Relaxed structures from a DFT study of Re on W's site in free-standing monolayer WSe2 (2H) under 2% biaxial tension

They can include metastable forms and reference structures, such as a clean host or a free molecule. Learned potentials proposed many of the starting structures, and made any amorphous part.

A slab (ReSe72W35, charge +2, net moment 1 μB), relaxed in r2SCAN+rVV10:
108
Lattice="20.191 0 0 -10.0955 17.4859 0 0 0 19" pbc="T T F"
Se -0.002 1.926 7.868
Se 3.365 1.944 7.856
Se 6.732 1.942 7.856
Se 10.093 1.942 7.855
Se 13.461 1.947 7.855
Se 16.829 1.941 7.853
Se -1.68 4.858 7.857
Se 1.684 4.854 7.854
Se 5.045 4.855 7.853
Se 8.414 4.861 7.856
Se 11.781 4.855 7.854
Se 15.139 4.855 7.855
Se -3.363 7.768 7.855
Se -0.003 7.77 7.855
Se 3.367 7.772 7.858
Se 6.735 7.768 7.855
Se 10.092 7.77 7.856
Se 13.461 7.774 7.855
Se -5.054 10.684 7.856
Se -1.683 10.689 7.856
Se 1.687 10.683 7.855
Se 5.047 10.685 7.858
Se 8.414 10.689 7.853
Se 11.779 10.684 7.856
Se -6.729 13.605 7.853
Se -3.363 13.599 7.857
Se -0.003 13.599 7.856
Se 3.366 13.604 7.854
Se 6.733 13.6 7.854
Se 10.093 13.6 7.855
Se -8.424 16.521 7.871
Se -5.052 16.512 7.852
Se -1.683 16.52 7.856
Se 1.687 16.513 7.855
Se 5.048 16.513 7.857
Se 8.427 16.525 7.868
Re 0.001 0 9.5
W 3.366 0.001 9.5
W 10.101 -0.001 9.5
W 13.462 0.008 9.5
W 16.83 -0.002 9.5
W -1.681 2.912 9.5
W 1.675 2.911 9.5
W 5.051 2.914 9.5
W 8.413 2.921 9.5
W 11.774 2.912 9.5
W 15.149 2.91 9.5
W 0.008 5.826 9.5
W 3.366 5.826 9.5
W 6.724 5.824 9.5
W 10.102 5.825 9.5
W 13.46 5.834 9.5
W 16.82 5.823 9.5
W -5.043 8.739 9.5
W -1.683 8.746 9.5
W 1.676 8.738 9.5
W 5.057 8.738 9.5
W 11.773 8.739 9.5
W 8.413 8.751 9.5
W -6.733 11.667 9.5
W -3.373 11.652 9.5
W 0.007 11.654 9.5
W 3.365 11.665 9.5
W 6.733 11.656 9.5
W 10.097 11.655 9.5
W -8.414 14.57 9.5
W -5.048 14.572 9.5
W -1.683 14.58 9.5
W 1.68 14.569 9.5
W 5.053 14.567 9.5
W 8.412 14.581 9.5
W -3.375 17.483 9.5
Se -0.002 1.926 11.131
Se 3.365 1.945 11.144
Se 6.732 1.942 11.144
Se 10.093 1.942 11.145
Se 13.462 1.947 11.145
Se 16.829 1.941 11.147
Se -1.68 4.858 11.142
Se 1.684 4.854 11.146
Se 5.045 4.855 11.147
Se 8.414 4.861 11.144
Se 11.781 4.855 11.146
Se 15.14 4.855 11.145
Se -3.363 7.768 11.145
Se -0.003 7.77 11.145
Se 3.366 7.772 11.142
Se 6.735 7.768 11.145
Se 10.092 7.77 11.145
Se 13.461 7.774 11.145
Se -5.054 10.684 11.144
Se -1.683 10.689 11.143
Se 1.687 10.683 11.144
Se 5.047 10.685 11.142
Se 8.414 10.689 11.147
Se 11.779 10.684 11.144
Se -6.729 13.605 11.147
Se -3.363 13.598 11.142
Se -0.003 13.599 11.144
Se 3.366 13.604 11.146
Se 6.733 13.6 11.145
Se 10.093 13.6 11.144
Se -8.424 16.521 11.128
Se -5.052 16.512 11.148
Se -1.683 16.52 11.144
Se 1.687 16.513 11.145
Se 5.048 16.513 11.142
Se 8.427 16.525 11.132

A slab (ReSe72W35, charge +1), relaxed in r2SCAN+rVV10:
108
Lattice="20.191 0 0 -10.0955 17.4859 0 0 0 19" pbc="T T F"
Se 0.001 1.927 7.872
Se 3.365 1.942 7.856
Se 6.73 1.943 7.855
Se 10.096 1.944 7.855
Se 13.461 1.944 7.857
Se 16.827 1.942 7.858
Se -1.682 4.856 7.857
Se 1.68 4.857 7.856
Se 5.048 4.856 7.855
Se 8.413 4.857 7.855
Se 11.778 4.857 7.856
Se 15.142 4.856 7.856
Se -3.366 7.769 7.857
Se 0 7.771 7.856
Se 3.366 7.77 7.857
Se 6.731 7.771 7.855
Se 10.095 7.771 7.855
Se 13.459 7.77 7.855
Se -5.049 10.685 7.856
Se -1.682 10.685 7.856
Se 1.685 10.685 7.857
Se 5.05 10.686 7.857
Se 8.414 10.685 7.856
Se 11.777 10.685 7.856
Se -6.729 13.601 7.855
Se -3.364 13.599 7.855
Se 0.002 13.601 7.857
Se 3.367 13.601 7.858
Se 6.731 13.602 7.857
Se 10.096 13.601 7.856
Se -8.426 16.521 7.872
Se -5.047 16.512 7.854
Se -1.682 16.516 7.856
Se 1.685 16.516 7.858
Se 5.05 16.514 7.858
Se 8.426 16.523 7.874
Re 0.001 0.001 9.501
W 6.728 0.002 9.498
W 10.096 0.002 9.499
W 13.465 0.003 9.501
W -1.678 2.912 9.501
W 1.68 2.914 9.5
W 5.048 2.914 9.498
W 8.413 2.914 9.498
W 11.778 2.914 9.499
W 15.144 2.914 9.501
W 0 5.828 9.5
W 3.365 5.824 9.499
W 6.73 5.828 9.498
W 10.095 5.829 9.498
W 13.46 5.828 9.499
W 16.824 5.824 9.5
W -1.683 8.741 9.499
W 1.683 8.741 9.499
W 5.05 8.742 9.499
W 8.414 8.743 9.499
W 11.777 8.742 9.499
W 15.141 8.742 9.499
W -3.367 11.657 9.498
W 0.001 11.657 9.499
W 3.368 11.658 9.5
W 6.734 11.659 9.5
W 10.095 11.658 9.499
W 13.457 11.657 9.499
W -8.411 14.573 9.5
W -5.047 14.571 9.499
W -1.682 14.572 9.499
W 1.685 14.573 9.5
W 5.05 14.573 9.501
W 8.414 14.574 9.501
W -6.73 17.482 9.499
W 6.733 17.484 9.502
Se 0.002 1.928 11.129
Se 3.366 1.942 11.142
Se 6.73 1.943 11.142
Se 10.095 1.944 11.143
Se 13.46 1.945 11.144
Se 16.826 1.943 11.145
Se -1.682 4.857 11.144
Se 1.681 4.857 11.143
Se 5.049 4.856 11.142
Se 8.413 4.857 11.141
Se 11.777 4.858 11.142
Se 15.141 4.857 11.144
Se -3.367 7.77 11.141
Se 0 7.772 11.143
Se 3.366 7.769 11.141
Se 6.732 7.77 11.142
Se 10.095 7.77 11.142
Se 13.459 7.771 11.142
Se -5.049 10.685 11.141
Se -1.683 10.685 11.141
Se 1.684 10.685 11.142
Se 5.05 10.685 11.142
Se 8.414 10.684 11.143
Se 11.777 10.684 11.142
Se -6.728 13.6 11.143
Se -3.364 13.599 11.142
Se 0.001 13.6 11.142
Se 3.366 13.6 11.144
Se 6.731 13.601 11.145
Se 10.097 13.6 11.144
Se -8.424 16.521 11.128
Se -5.047 16.512 11.143
Se -1.683 16.516 11.141
Se 1.683 16.516 11.142
Se 5.049 16.514 11.146
Se 8.428 16.522 11.13

A slab (ReSe72W35, net moment 1 μB), relaxed in r2SCAN+rVV10:
108
Lattice="20.191 0 0 -10.0955 17.4859 0 0 0 19" pbc="T T F"
Se -6.721 13.59 7.848
Se 6.721 13.59 7.849
Se 10.095 13.571 7.848
Se 3.358 1.946 7.857
Se 6.726 1.942 7.86
Se 10.096 1.942 7.858
Se 13.465 1.942 7.86
Se 16.834 1.946 7.858
Se 0.001 1.98 7.856
Se -1.683 4.877 7.856
Se 1.684 4.877 7.857
Se 5.046 4.858 7.858
Se 8.412 4.853 7.858
Se 11.779 4.853 7.858
Se 15.146 4.858 7.858
Se -3.365 7.778 7.857
Se 0 7.784 7.857
Se 3.365 7.778 7.857
Se 6.729 7.767 7.859
Se 10.095 7.765 7.857
Se 13.462 7.767 7.858
Se -5.046 10.684 7.857
Se -1.682 10.691 7.858
Se 1.683 10.691 7.858
Se 5.046 10.684 7.857
Se 8.408 10.675 7.861
Se 11.783 10.675 7.861
Se -3.365 13.602 7.861
Se 0 13.604 7.857
Se 3.366 13.602 7.861
Se -8.452 16.509 7.9
Se -5.061 16.514 7.859
Se -1.686 16.517 7.86
Se 1.687 16.517 7.86
Se 5.061 16.514 7.859
Se 8.454 16.509 7.901
W 3.358 0.006 9.5
W 6.722 -0.001 9.5
W 10.096 0.002 9.5
W 13.469 -0.001 9.5
W 16.832 0.006 9.5
Re 0.002 0.098 9.5
W -1.68 2.938 9.5
W 1.681 2.937 9.5
W 5.04 2.915 9.5
W 8.413 2.912 9.5
W 11.779 2.912 9.5
W 15.151 2.915 9.5
W -3.366 5.838 9.5
W 0 5.843 9.5
W 3.367 5.838 9.5
W 6.729 5.824 9.5
W 10.095 5.825 9.5
W 13.462 5.825 9.5
W -5.047 8.743 9.5
W -1.683 8.749 9.5
W 1.684 8.749 9.5
W 5.047 8.743 9.5
W 8.413 8.734 9.5
W 11.778 8.733 9.5
W 10.095 11.644 9.5
W -6.723 11.656 9.5
W -3.366 11.657 9.5
W 0 11.663 9.5
W 3.366 11.657 9.5
W 6.723 11.657 9.5
W 8.414 14.505 9.5
W 11.777 14.505 9.5
W -5.055 14.569 9.5
W -1.681 14.574 9.5
W 1.681 14.574 9.5
W 5.055 14.569 9.5
Se 3.358 1.946 11.142
Se 6.726 1.942 11.14
Se 10.096 1.942 11.142
Se 13.466 1.942 11.14
Se 16.834 1.946 11.142
Se 0 1.98 11.142
Se -1.683 4.877 11.143
Se 1.684 4.876 11.143
Se 5.046 4.858 11.142
Se 8.412 4.853 11.142
Se 11.779 4.854 11.141
Se 15.146 4.858 11.141
Se -3.365 7.778 11.143
Se 0 7.783 11.143
Se 3.365 7.778 11.143
Se 6.729 7.767 11.141
Se 10.096 7.765 11.143
Se 13.462 7.767 11.141
Se -5.046 10.684 11.143
Se -1.682 10.691 11.142
Se 1.683 10.691 11.142
Se 5.046 10.684 11.143
Se 8.408 10.675 11.139
Se 11.783 10.675 11.139
Se -3.365 13.602 11.139
Se 0 13.604 11.143
Se 3.366 13.602 11.139
Se -8.452 16.509 11.099
Se -5.061 16.514 11.141
Se -1.686 16.517 11.14
Se 1.687 16.517 11.14
Se 5.061 16.514 11.141
Se 8.455 16.51 11.099
Se -6.721 13.59 11.151
Se 6.722 13.59 11.152
Se 10.096 13.571 11.151

A slab (ReSe72W35, charge +1), relaxed in HSE06:
108
Lattice="20.1177 0 0 -10.0589 17.4225 0 0 0 19" pbc="T T F"
Se 0.001 1.92 7.876
Se 3.352 1.935 7.861
Se 6.706 1.936 7.861
Se 10.058 1.937 7.86
Se 13.412 1.937 7.86
Se 16.766 1.936 7.86
Se -1.676 4.84 7.86
Se 1.674 4.84 7.861
Se 5.029 4.839 7.861
Se 8.382 4.839 7.861
Se 11.734 4.84 7.86
Se 15.087 4.839 7.86
Se -3.354 7.742 7.862
Se 0 7.744 7.861
Se 3.354 7.742 7.862
Se 6.706 7.742 7.861
Se 10.058 7.742 7.86
Se 13.41 7.743 7.86
Se -5.031 10.647 7.862
Se -1.676 10.646 7.861
Se 1.678 10.647 7.861
Se 5.032 10.647 7.861
Se 8.383 10.646 7.86
Se 11.734 10.646 7.86
Se -3.351 13.55 7.861
Se -6.704 13.551 7.86
Se 0.002 13.551 7.861
Se 3.354 13.551 7.86
Se 6.706 13.553 7.86
Se 10.06 13.552 7.86
Se -8.394 16.462 7.876
Se -5.028 16.452 7.86
Se -1.676 16.456 7.861
Se 1.678 16.457 7.861
Se 5.031 16.454 7.859
Se 8.398 16.463 7.876
Re 0.002 0 9.5
W 6.704 0.002 9.5
W 10.06 0.002 9.5
W 13.416 0.003 9.499
W -1.671 2.902 9.5
W 1.672 2.902 9.5
W 5.028 2.903 9.501
W 8.382 2.904 9.5
W 11.735 2.904 9.5
W 15.09 2.903 9.5
W -0.001 5.807 9.5
W 3.353 5.803 9.501
W 6.705 5.807 9.5
W 10.058 5.807 9.5
W 13.411 5.807 9.5
W 16.763 5.803 9.5
W -1.677 8.709 9.5
W 1.677 8.71 9.5
W 5.031 8.71 9.5
W 8.383 8.711 9.5
W 11.734 8.711 9.5
W 15.086 8.71 9.5
W -3.354 11.614 9.5
W 0.001 11.615 9.5
W 3.355 11.616 9.5
W 6.71 11.617 9.5
W 10.058 11.616 9.5
W 13.408 11.616 9.5
W -8.38 14.522 9.5
W -5.028 14.518 9.5
W -1.676 14.519 9.5
W 1.679 14.52 9.5
W 5.031 14.521 9.499
W 8.383 14.524 9.499
W -6.707 17.418 9.5
W 6.711 17.42 9.5
Se 0.001 1.919 11.124
Se 3.353 1.934 11.14
Se 6.706 1.936 11.14
Se 10.059 1.937 11.14
Se 13.412 1.937 11.139
Se 16.766 1.935 11.139
Se -1.676 4.84 11.14
Se 1.674 4.84 11.14
Se 5.03 4.839 11.14
Se 8.382 4.839 11.14
Se 11.734 4.84 11.139
Se 15.087 4.839 11.14
Se -3.355 7.741 11.139
Se 0 7.744 11.14
Se 3.354 7.742 11.139
Se 6.707 7.743 11.14
Se 10.058 7.743 11.14
Se 13.41 7.743 11.14
Se -5.031 10.646 11.139
Se -1.676 10.646 11.139
Se 1.678 10.647 11.139
Se 5.032 10.648 11.138
Se 8.383 10.647 11.14
Se 11.734 10.646 11.14
Se -3.351 13.55 11.14
Se -6.704 13.551 11.14
Se 0.002 13.551 11.139
Se 3.354 13.551 11.139
Se 6.706 13.553 11.139
Se 10.059 13.552 11.139
Se -8.395 16.462 11.124
Se -5.028 16.452 11.141
Se -1.676 16.456 11.139
Se 1.678 16.456 11.138
Se 5.031 16.454 11.14
Se 8.398 16.463 11.123

A slab (ReSe72W35, net moment 1 μB), relaxed in HSE06:
108
Lattice="20.1177 0 0 -10.0589 17.4225 0 0 0 19" pbc="T T F"
Se 0 2.007 7.836
Se -6.7 13.537 7.849
Se 6.7 13.536 7.849
Se 3.339 1.937 7.864
Se 6.697 1.933 7.864
Se 10.059 1.932 7.861
Se 13.421 1.933 7.864
Se 16.78 1.937 7.864
Se 5.026 4.838 7.86
Se 8.381 4.832 7.862
Se 11.738 4.832 7.862
Se 15.093 4.838 7.86
Se -1.678 4.867 7.861
Se 1.679 4.867 7.861
Se 6.703 7.735 7.861
Se 10.059 7.731 7.86
Se 13.415 7.735 7.861
Se -3.353 7.752 7.86
Se 0 7.76 7.858
Se 3.353 7.752 7.86
Se -5.027 10.644 7.859
Se 5.028 10.644 7.859
Se 8.376 10.628 7.863
Se 11.742 10.628 7.863
Se -1.677 10.655 7.861
Se 1.677 10.655 7.861
Se 10.059 13.505 7.85
Se -3.357 13.554 7.865
Se 0 13.556 7.86
Se 3.358 13.554 7.865
Se 8.446 16.45 7.915
Se -8.446 16.45 7.915
Se -5.051 16.454 7.861
Se -1.683 16.457 7.863
Se 1.683 16.457 7.863
Se 5.052 16.454 7.861
W 3.337 0 9.5
W 10.059 0 9.5
W 16.781 0 9.5
Re -0.001 0.166 9.5
W -1.66 2.932 9.5
W 1.661 2.932 9.5
W 5.018 2.905 9.5
W 8.381 2.897 9.5
W 11.738 2.897 9.5
W 15.1 2.905 9.5
W -3.356 5.819 9.5
W 0 5.831 9.5
W 3.357 5.819 9.5
W 6.702 5.8 9.5
W 10.059 5.799 9.5
W 13.416 5.8 9.5
W -5.028 8.711 9.5
W -1.676 8.72 9.5
W 1.676 8.72 9.5
W 5.029 8.711 9.5
W 8.381 8.695 9.5
W 11.737 8.695 9.5
W -6.698 11.61 9.5
W -3.355 11.615 9.5
W 0 11.623 9.5
W 3.356 11.615 9.5
W 6.698 11.609 9.5
W 10.059 11.589 9.5
W 8.39 14.436 9.5
W 11.728 14.436 9.5
W -5.043 14.518 9.5
W -1.676 14.521 9.5
W 1.677 14.521 9.5
W 5.043 14.518 9.5
W -3.367 17.419 9.5
W 3.368 17.419 9.5
Se 3.339 1.937 11.136
Se 6.697 1.933 11.136
Se 10.059 1.932 11.139
Se 13.421 1.933 11.136
Se 16.78 1.937 11.136
Se 5.026 4.839 11.14
Se 8.381 4.832 11.138
Se 11.738 4.832 11.138
Se 15.093 4.839 11.14
Se -1.678 4.867 11.139
Se 1.679 4.867 11.139
Se 6.703 7.735 11.138
Se 10.059 7.731 11.139
Se 13.415 7.735 11.138
Se -3.353 7.752 11.14
Se 0 7.76 11.141
Se 3.353 7.752 11.139
Se -5.027 10.644 11.141
Se 5.028 10.644 11.141
Se 8.376 10.628 11.136
Se 11.742 10.628 11.136
Se -1.676 10.655 11.139
Se 1.677 10.655 11.139
Se 10.059 13.505 11.15
Se -3.357 13.554 11.135
Se 0 13.556 11.14
Se 3.358 13.554 11.135
Se 8.446 16.45 11.085
Se -8.446 16.45 11.085
Se -5.051 16.454 11.139
Se -1.683 16.457 11.137
Se 1.683 16.457 11.137
Se 5.051 16.454 11.139
Se 0 2.007 11.164
Se -6.7 13.537 11.151
Se 6.7 13.536 11.151

A slab (ReSe72W35, charge -1), relaxed in r2SCAN+rVV10:
108
Lattice="20.191 0 0 -10.0955 17.4859 0 0 0 19" pbc="T T F"
Se 16.772 1.974 7.842
Se -1.692 4.88 7.834
Se -8.323 16.463 7.805
Se 5.025 16.511 7.835
Se -0.062 1.875 7.938
Se 3.356 1.918 7.862
Se 6.726 1.935 7.859
Se 10.085 1.943 7.861
Se 13.436 1.943 7.867
Se 1.668 4.826 7.86
Se 5.038 4.846 7.863
Se 8.404 4.859 7.861
Se 11.766 4.864 7.859
Se 15.131 4.879 7.866
Se -3.365 7.777 7.857
Se 0.004 7.763 7.866
Se 3.364 7.761 7.861
Se 6.727 7.773 7.859
Se 10.089 7.779 7.861
Se 13.455 7.781 7.861
Se -5.034 10.681 7.857
Se -1.671 10.68 7.859
Se 1.691 10.681 7.857
Se 5.057 10.692 7.862
Se 8.418 10.7 7.864
Se 11.782 10.694 7.86
Se -6.698 13.58 7.86
Se -3.342 13.587 7.856
Se 0.011 13.593 7.859
Se 3.375 13.601 7.866
Se 6.75 13.628 7.861
Se 10.113 13.621 7.863
Se -5.014 16.496 7.86
Se -1.671 16.505 7.857
Se 1.678 16.511 7.858
Se 8.443 16.603 7.939
W 16.708 0.069 9.501
W 1.672 2.889 9.5
W 5.039 2.897 9.5
W 8.402 2.913 9.5
W 11.76 2.923 9.501
W 15.119 2.929 9.501
W 18.389 2.983 9.5
W -3.353 5.843 9.5
W -0.012 5.811 9.5
W 3.354 5.813 9.5
W 6.722 5.83 9.5
W 10.087 5.833 9.5
W 13.444 5.84 9.501
W -5.044 8.748 9.501
W -1.682 8.741 9.5
W 1.689 8.742 9.5
W 5.049 8.742 9.5
W 8.407 8.75 9.5
W 11.773 8.753 9.501
W -6.712 11.646 9.501
W 0.013 11.65 9.5
W -3.352 11.65 9.501
W 3.369 11.652 9.5
W 6.738 11.675 9.5
W 10.106 11.674 9.5
W -8.361 14.58 9.5
W -5.017 14.553 9.5
W -1.67 14.564 9.501
W 1.685 14.572 9.501
W 5.058 14.591 9.5
W 8.43 14.594 9.5
Re -9.877 17.362 9.5
W -6.712 17.437 9.5
W -3.346 17.476 9.5
W -0.002 17.48 9.501
W 3.36 17.468 9.501
Se -0.062 1.874 11.061
Se 3.356 1.918 11.138
Se 6.725 1.936 11.141
Se 10.085 1.943 11.14
Se 13.436 1.943 11.135
Se 1.668 4.826 11.14
Se 5.038 4.846 11.137
Se 8.403 4.859 11.14
Se 11.766 4.864 11.142
Se 15.131 4.879 11.135
Se -3.365 7.777 11.144
Se 0.004 7.763 11.134
Se 3.364 7.761 11.138
Se 6.727 7.773 11.141
Se 10.089 7.779 11.14
Se 13.455 7.781 11.14
Se -5.034 10.681 11.144
Se -1.67 10.68 11.142
Se 1.691 10.681 11.144
Se 5.057 10.692 11.139
Se 8.418 10.7 11.137
Se 11.782 10.694 11.141
Se -6.698 13.581 11.141
Se -3.342 13.587 11.145
Se 0.012 13.593 11.142
Se 3.375 13.6 11.135
Se 6.751 13.628 11.14
Se 10.113 13.621 11.137
Se -5.014 16.496 11.141
Se -1.671 16.505 11.144
Se 1.678 16.511 11.144
Se 8.443 16.603 11.061
Se 16.772 1.974 11.159
Se -1.691 4.88 11.166
Se -8.323 16.463 11.195
Se 5.025 16.51 11.166

A slab (ReSe72W35, charge -1, net moment 2 μB), relaxed in r2SCAN+rVV10:
108
Lattice="20.191 0 0 -10.0955 17.4859 0 0 0 19" pbc="T T F"
Se -0.011 1.922 7.898
Se 3.371 1.94 7.86
Se 6.734 1.943 7.862
Se 10.096 1.945 7.861
Se 13.456 1.945 7.864
Se 16.813 1.953 7.857
Se -1.681 4.871 7.854
Se 1.681 4.855 7.862
Se 5.05 4.857 7.862
Se 8.415 4.86 7.861
Se 11.777 4.861 7.86
Se 15.142 4.865 7.864
Se -3.363 7.776 7.861
Se 0.004 7.775 7.862
Se 3.368 7.771 7.862
Se 6.733 7.773 7.861
Se 10.097 7.774 7.861
Se 13.461 7.775 7.861
Se -5.041 10.685 7.86
Se -1.677 10.687 7.861
Se 1.687 10.686 7.86
Se 5.052 10.688 7.862
Se 8.416 10.689 7.862
Se 11.782 10.687 7.862
Se -6.714 13.594 7.859
Se -3.355 13.597 7.861
Se 0.005 13.599 7.861
Se 3.366 13.599 7.862
Se 6.733 13.607 7.862
Se 10.103 13.601 7.859
Se -8.394 16.507 7.873
Se -5.032 16.508 7.859
Se -1.676 16.514 7.86
Se 1.682 16.515 7.861
Se 5.038 16.511 7.854
Se 8.429 16.54 7.899
W 10.097 0.002 9.5
W 16.783 0.02 9.5
W 1.696 2.915 9.5
W 5.049 2.913 9.5
W 8.415 2.917 9.5
W 11.775 2.919 9.5
W 15.139 2.92 9.5
W 18.473 2.945 9.5
W -3.359 5.835 9.5
W -0.003 5.831 9.5
W 3.366 5.826 9.5
W 6.732 5.83 9.5
W 10.097 5.831 9.5
W 13.457 5.834 9.5
W -5.046 8.746 9.5
W -1.68 8.746 9.5
W 1.687 8.746 9.5
W 5.052 8.743 9.5
W 8.415 8.745 9.5
W 11.779 8.745 9.5
W -6.721 11.655 9.5
W -3.359 11.656 9.5
W 0.006 11.657 9.5
W 3.367 11.657 9.5
W 6.735 11.662 9.5
W 10.1 11.661 9.5
W -8.395 14.559 9.5
W -5.036 14.568 9.5
W -1.676 14.572 9.5
W 1.684 14.572 9.5
W 5.046 14.577 9.5
W 8.422 14.564 9.5
Re -10.039 17.457 9.5
W -6.707 17.482 9.5
W -3.356 17.484 9.5
W 3.365 17.482 9.5
Se -0.012 1.922 11.102
Se 3.371 1.94 11.14
Se 6.734 1.943 11.138
Se 10.096 1.945 11.139
Se 13.456 1.945 11.136
Se 16.813 1.953 11.143
Se -1.681 4.872 11.146
Se 1.681 4.855 11.138
Se 5.05 4.857 11.138
Se 8.415 4.86 11.139
Se 11.777 4.861 11.14
Se 15.142 4.865 11.136
Se -3.363 7.776 11.139
Se 0.004 7.775 11.137
Se 3.368 7.771 11.137
Se 6.733 7.773 11.139
Se 10.097 7.774 11.139
Se 13.461 7.775 11.139
Se -5.041 10.685 11.14
Se -1.677 10.687 11.139
Se 1.687 10.686 11.14
Se 5.052 10.688 11.137
Se 8.416 10.689 11.138
Se 11.782 10.687 11.138
Se -6.714 13.594 11.141
Se -3.355 13.597 11.139
Se 0.005 13.599 11.139
Se 3.367 13.599 11.137
Se 6.733 13.607 11.138
Se 10.103 13.601 11.14
Se -8.394 16.507 11.127
Se -5.031 16.508 11.141
Se -1.676 16.514 11.14
Se 1.682 16.515 11.139
Se 5.038 16.51 11.146
Se 8.428 16.539 11.101

A slab (ReSe72W35, charge -1), relaxed in HSE06:
108
Lattice="20.1177 0 0 -10.0589 17.4225 0 0 0 19" pbc="T T F"
Se 16.69 1.979 7.841
Se -1.693 4.859 7.837
Se -8.264 16.386 7.786
Se 5.005 16.459 7.837
Se 3.338 1.904 7.867
Se 6.698 1.927 7.859
Se 10.042 1.936 7.861
Se 13.376 1.939 7.866
Se 1.657 4.799 7.861
Se 5.014 4.824 7.867
Se 8.368 4.842 7.862
Se 11.717 4.85 7.859
Se 15.068 4.869 7.866
Se 0.004 7.729 7.868
Se 3.351 7.73 7.864
Se 6.701 7.747 7.861
Se -3.353 7.75 7.856
Se 10.05 7.755 7.863
Se 13.403 7.757 7.861
Se -5.013 10.64 7.858
Se -1.66 10.638 7.859
Se 1.688 10.641 7.859
Se 5.04 10.656 7.865
Se 8.388 10.668 7.868
Se 11.739 10.658 7.859
Se -6.664 13.525 7.861
Se -3.323 13.534 7.855
Se 0.016 13.541 7.86
Se 3.367 13.555 7.869
Se 6.732 13.589 7.862
Se 10.079 13.579 7.868
Se -4.987 16.431 7.861
Se -1.662 16.443 7.858
Se 1.671 16.451 7.856
Se -0.076 1.842 7.956
Se 8.425 16.568 7.956
W 16.64 0.089 9.499
W 1.656 2.87 9.5
W 5.019 2.88 9.499
W 8.366 2.902 9.498
W 11.708 2.915 9.498
W 15.047 2.928 9.498
W 18.302 2.967 9.499
W -3.348 5.828 9.498
W -0.013 5.783 9.499
W 3.333 5.788 9.499
W 6.693 5.809 9.499
W 10.045 5.815 9.498
W 13.388 5.826 9.498
W -5.025 8.714 9.498
W -1.676 8.707 9.498
W 1.682 8.707 9.499
W 5.03 8.711 9.5
W 8.375 8.722 9.499
W 11.729 8.726 9.499
W -6.687 11.599 9.499
W -3.334 11.606 9.498
W 0.015 11.606 9.499
W 3.359 11.612 9.5
W 6.714 11.642 9.5
W 10.075 11.635 9.5
W -8.316 14.528 9.5
W -4.988 14.495 9.499
W -1.659 14.507 9.498
W 1.68 14.521 9.499
W 5.044 14.542 9.5
W 8.401 14.554 9.5
Re -9.784 17.264 9.5
W -6.681 17.36 9.5
W -3.33 17.413 9.499
W 0 17.417 9.498
W 3.338 17.408 9.499
Se -0.077 1.842 11.043
Se 8.425 16.568 11.043
Se 3.338 1.904 11.132
Se 6.699 1.927 11.139
Se 10.043 1.936 11.135
Se 13.376 1.939 11.13
Se 1.656 4.799 11.138
Se 5.015 4.824 11.131
Se 8.368 4.842 11.135
Se 11.717 4.85 11.137
Se 15.067 4.869 11.13
Se 0.003 7.729 11.13
Se 3.351 7.73 11.135
Se 6.701 7.746 11.138
Se -3.353 7.75 11.14
Se 10.05 7.754 11.135
Se 13.404 7.757 11.135
Se -5.012 10.64 11.138
Se -1.661 10.638 11.137
Se 1.687 10.641 11.139
Se 5.04 10.656 11.135
Se 8.389 10.667 11.132
Se 11.74 10.657 11.139
Se -6.663 13.525 11.137
Se -3.323 13.534 11.142
Se 0.016 13.542 11.137
Se 3.367 13.555 11.13
Se 6.731 13.589 11.138
Se 10.079 13.579 11.132
Se -4.986 16.431 11.137
Se -1.661 16.443 11.139
Se 1.671 16.452 11.141
Se 16.689 1.98 11.156
Se -1.693 4.86 11.161
Se -8.263 16.385 11.214
Se 5.004 16.459 11.162
